Relaxed structures: Zr6N5

In Zr6N5, one N atom in 15 (site 1 of 3) was replaced by C, O or F. All runs used one cell of 33 atoms, in which the atoms and the lattice relaxed.

Zr6N5 (C2/m), relaxed in PBEsol:
{"group": "C2/m", "cell": {"a": 5.595, "b": 9.663, "c": 5.58, "beta": 109.59}, "sites": [["N", "2a", 0, 0, 0], ["N", "4g", 0, 0.3341, 0], ["N", "4h", 0, 0.165, 0.5], ["Zr", "4i", 0.2401, 0, 0.7598], ["Zr", "8j", 0.2438, 0.1732, 0.2464]]}

Zr6N5 (C2/m), relaxed in HSE06:
{"group": "C2/m", "cell": {"a": 5.611, "b": 9.693, "c": 5.59, "beta": 109.65}, "sites": [["N", "2a", 0, 0, 0], ["N", "4g", 0, 0.3346, 0], ["N", "4h", 0, 0.1646, 0.5], ["Zr", "4i", 0.2404, 0, 0.7596], ["Zr", "8j", 0.2439, 0.1732, 0.2458]]}

C substituting for N (site 1 of 3) in Zr6N5 (C2/m), 1 in 15, relaxed in r2SCAN:
{"group": "C2/m", "cell": {"a": 10.776, "b": 9.759, "c": 9.217, "beta": 115.27}, "sites": [["C", "2a", 0, 0, 0], ["N", "4g", 0, 0.3343, 0], ["N", "4h", 0, 0.3347, 0.5], ["N", "4i", 0.1674, 0.5, 0.3335], ["N", "8j", 0.1658, 0.1644, 0.8319], ["N", "8j", 0.1672, 0.1669, 0.3342], ["Zr", "4i", 0.0005, 0, 0.2404], ["Zr", "4i", 0.166, 0.5, 0.5734], ["Zr", "4i", 0.167, 0.5, 0.0931], ["Zr", "8j", 0.0031, 0.3274, 0.253], ["Zr", "8j", 0.1634, 0.1733, 0.0801], ["Zr", "8j", 0.1699, 0.1732, 0.5864]]}

C substituting for N (site 1 of 3) in Zr6N5 (C2/m), 1 in 15, relaxed in PBEsol:
{"group": "C2/m", "cell": {"a": 10.704, "b": 9.682, "c": 9.144, "beta": 115.25}, "sites": [["C", "2a", 0, 0, 0], ["N", "4g", 0, 0.3342, 0], ["N", "4h", 0, 0.3347, 0.5], ["N", "4i", 0.1671, 0.5, 0.3334], ["N", "8j", 0.1658, 0.1647, 0.8322], ["N", "8j", 0.1672, 0.1666, 0.3339], ["Zr", "4i", 0.0005, 0, 0.2404], ["Zr", "4i", 0.1662, 0.5, 0.5725], ["Zr", "4i", 0.167, 0.5, 0.0941], ["Zr", "8j", 0.0036, 0.3266, 0.2535], ["Zr", "8j", 0.1633, 0.1739, 0.0797], ["Zr", "8j", 0.1701, 0.1736, 0.5868]]}

C substituting for N (site 1 of 3) in Zr6N5 (C2/m), 1 in 15, relaxed in HSE06:
{"group": "C2/m", "cell": {"a": 10.72, "b": 9.711, "c": 9.172, "beta": 115.24}, "sites": [["C", "2a", 0, 0, 0], ["N", "4g", 0, 0.3346, 0], ["N", "4h", 0, 0.3348, 0.5], ["N", "4i", 0.1673, 0.5, 0.3335], ["N", "8j", 0.1659, 0.1644, 0.832], ["N", "8j", 0.1672, 0.1663, 0.3341], ["Zr", "4i", 0.0005, 0, 0.24], ["Zr", "4i", 0.1661, 0.5, 0.5727], ["Zr", "4i", 0.1669, 0.5, 0.0938], ["Zr", "8j", 0.0037, 0.3269, 0.2532], ["Zr", "8j", 0.163, 0.1737, 0.0799], ["Zr", "8j", 0.1703, 0.1736, 0.5866]]}

O substituting for N (site 1 of 3) in Zr6N5 (C2/m), 1 in 15, relaxed in r2SCAN:
{"group": "C2/m", "cell": {"a": 10.762, "b": 9.739, "c": 9.182, "beta": 115.22}, "sites": [["N", "4g", 0, 0.3334, 0], ["N", "4h", 0, 0.3376, 0.5], ["N", "4i", 0.164, 0.5, 0.3324], ["N", "8j", 0.1663, 0.1653, 0.3313], ["N", "8j", 0.1675, 0.1654, 0.8343], ["O", "2a", 0, 0, 0], ["Zr", "4i", 0.0018, 0, 0.7475], ["Zr", "4i", 0.1673, 0.5, 0.0913], ["Zr", "4i", 0.1673, 0.5, 0.5758], ["Zr", "8j", 0.0033, 0.3265, 0.2523], ["Zr", "8j", 0.1668, 0.1748, 0.0822], ["Zr", "8j", 0.169, 0.172, 0.5846]]}

O substituting for N (site 1 of 3) in Zr6N5 (C2/m), 1 in 15, relaxed in PBEsol:
{"group": "C2/m", "cell": {"a": 10.676, "b": 9.666, "c": 9.116, "beta": 115.15}, "sites": [["N", "4g", 0, 0.3341, 0], ["N", "4h", 0, 0.3364, 0.5], ["N", "4i", 0.1648, 0.5, 0.3328], ["N", "8j", 0.1664, 0.1652, 0.332], ["N", "8j", 0.1674, 0.1654, 0.8341], ["O", "2a", 0, 0, 0], ["Zr", "4i", 0.0011, 0, 0.751], ["Zr", "4i", 0.167, 0.5, 0.0924], ["Zr", "4i", 0.1671, 0.5, 0.5747], ["Zr", "8j", 0.0035, 0.3263, 0.2526], ["Zr", "8j", 0.1658, 0.1753, 0.0816], ["Zr", "8j", 0.1696, 0.1728, 0.5853]]}

O substituting for N (site 1 of 3) in Zr6N5 (C2/m), 1 in 15, relaxed in HSE06:
{"group": "C2/m", "cell": {"a": 10.694, "b": 9.702, "c": 9.132, "beta": 115.13}, "sites": [["N", "4g", 0, 0.3345, 0], ["N", "4h", 0, 0.3378, 0.5], ["N", "4i", 0.1638, 0.5, 0.3323], ["N", "8j", 0.1664, 0.1645, 0.3316], ["N", "8j", 0.1675, 0.1651, 0.8342], ["O", "2a", 0, 0, 0], ["Zr", "4i", 0.0015, 0, 0.7483], ["Zr", "4i", 0.1672, 0.5, 0.0919], ["Zr", "4i", 0.1675, 0.5, 0.5752], ["Zr", "8j", 0.0038, 0.3259, 0.2523], ["Zr", "8j", 0.1661, 0.1755, 0.0819], ["Zr", "8j", 0.1696, 0.1727, 0.5848]]}

F substituting for N (site 1 of 3) in Zr6N5 (C2/m), 1 in 15, relaxed in r2SCAN:
{"group": "C2/m", "cell": {"a": 10.833, "b": 9.781, "c": 9.16, "beta": 115.32}, "sites": [["F", "2a", 0, 0, 0], ["N", "4g", 0, 0.3327, 0], ["N", "4h", 0, 0.3384, 0.5], ["N", "4i", 0.1636, 0.5, 0.3322], ["N", "8j", 0.1652, 0.164, 0.3292], ["N", "8j", 0.1659, 0.1645, 0.8325], ["Zr", "4i", 0.003, 0, 0.7336], ["Zr", "4i", 0.1672, 0.5, 0.577], ["Zr", "4i", 0.1677, 0.5, 0.09], ["Zr", "8j", 0.0046, 0.3266, 0.2529], ["Zr", "8j", 0.1695, 0.1728, 0.5843], ["Zr", "8j", 0.1731, 0.181, 0.0847]]}

F substituting for N (site 1 of 3) in Zr6N5 (C2/m), 1 in 15, relaxed in PBEsol:
{"group": "C2/m", "cell": {"a": 10.743, "b": 9.704, "c": 9.1, "beta": 115.35}, "sites": [["F", "2a", 0, 0, 0], ["N", "4g", 0, 0.3337, 0], ["N", "4h", 0, 0.3375, 0.5], ["N", "4i", 0.1643, 0.5, 0.3326], ["N", "8j", 0.1655, 0.1641, 0.33], ["N", "8j", 0.1663, 0.1647, 0.8327], ["Zr", "4i", 0.0026, 0, 0.7366], ["Zr", "4i", 0.1672, 0.5, 0.576], ["Zr", "4i", 0.1675, 0.5, 0.0914], ["Zr", "8j", 0.0047, 0.3262, 0.2532], ["Zr", "8j", 0.17, 0.1735, 0.5848], ["Zr", "8j", 0.1718, 0.1813, 0.0839]]}

F substituting for N (site 1 of 3) in Zr6N5 (C2/m), 1 in 15, relaxed in HSE06:
{"group": "C2/m", "cell": {"a": 10.775, "b": 9.742, "c": 9.11, "beta": 115.3}, "sites": [["F", "2a", 0, 0, 0], ["N", "4g", 0, 0.3337, 0], ["N", "4h", 0, 0.3387, 0.5], ["N", "4i", 0.1635, 0.5, 0.3321], ["N", "8j", 0.1653, 0.1635, 0.3293], ["N", "8j", 0.1659, 0.1644, 0.8323], ["Zr", "4i", 0.0032, 0, 0.7342], ["Zr", "4i", 0.1674, 0.5, 0.5766], ["Zr", "4i", 0.1678, 0.5, 0.0906], ["Zr", "8j", 0.0051, 0.326, 0.253], ["Zr", "8j", 0.1701, 0.1734, 0.5845], ["Zr", "8j", 0.1727, 0.1817, 0.0843]]}
